Relaxed crystal structures

TlSbS2 (P-1), relaxed in r2SCAN+rVV10:
{"group": "P-1", "cell": {"a": 6.15, "b": 6.319, "c": 11.766, "alpha": 101.36, "beta": 97.52, "gamma": 103.95}, "sites": [["Tl", "2i", 0.0602, 0.3083, 0.1609], ["Tl", "2i", 0.3994, 0.7166, 0.5845], ["Sb", "2i", 0.0943, 0.2167, 0.6552], ["Sb", "2i", 0.4693, 0.7853, 0.094], ["S", "2i", 0.0876, 0.1823, 0.4057], ["S", "2i", 0.1261, 0.2131, 0.8805], ["S", "2i", 0.4865, 0.8128, 0.8612], ["S", "2i", 0.5, 0.7798, 0.3255]]}

La2CuSbS5 (Ima2), relaxed in r2SCAN+rVV10:
{"group": "Ima2", "cell": {"a": 12.764, "b": 7.783, "c": 8.543}, "sites": [["La", "4b", 0.75, 0.1541, 0.662], ["La", "4b", 0.75, 0.8091, 0.3579], ["Cu", "4a", 0, 0, 0.5176], ["Sb", "4a", 0, 0, 0.1157], ["S", "4b", 0.75, 0.0401, -0.0239], ["S", "8c", 0.1069, 0.1812, 0.6376], ["S", "8c", 0.1108, 0.8761, 0.3281]]}

La2CuSbS5 (Ima2), relaxed in r2SCAN+rVV10:
{"group": "Ima2", "cell": {"a": 13.26, "b": 7.556, "c": 7.652}, "sites": [["La", "4b", 0.75, 0.1359, 0.662], ["Sb", "4b", 0.75, 0.8244, 0.3304], ["Cu", "4a", 0, 0, 0.5153], ["La", "4a", 0, 0, 0.0497], ["S", "4b", 0.75, -0.0112, 0.0481], ["S", "8c", 0.1014, 0.159, 0.7164], ["S", "8c", 0.1046, 0.82, 0.3754]]}

NaSbS2 (Pm), relaxed in r2SCAN+rVV10:
{"group": "Pm", "cell": {"a": 4.094, "b": 3.926, "c": 5.85, "beta": 88.17}, "sites": [["Sb", "1a", 0, 0, 0], ["S", "1b", 0.4133, 0.5, -0.0583], ["S", "1a", -0.0399, 0, 0.4041], ["Na", "1b", 0.4586, 0.5, 0.4486]]}

KSbS2 (Cc), relaxed in r2SCAN+rVV10:
{"group": "Cc", "cell": {"a": 14.457, "b": 6.264, "c": 6.098, "beta": 120.48}, "sites": [["K", "4a", 0.214, 0.2517, 0.682], ["Sb", "4a", -0.0173, 0.2179, -0.0737], ["S", "4a", -0.0445, 0.1692, 0.3032], ["S", "4a", 0.1698, 0.2465, 0.1297]]}

KSbSeS (Cc), relaxed in r2SCAN+rVV10:
{"group": "Cc", "cell": {"a": 14.969, "b": 6.279, "c": 6.193, "beta": 120.98}, "sites": [["K", "4a", 0.226, 0.2543, 0.741], ["Sb", "4a", 0.0017, 0.2223, -0.0228], ["Se", "4a", -0.0317, 0.1878, 0.3607], ["S", "4a", 0.1838, 0.2437, 0.1889]]}
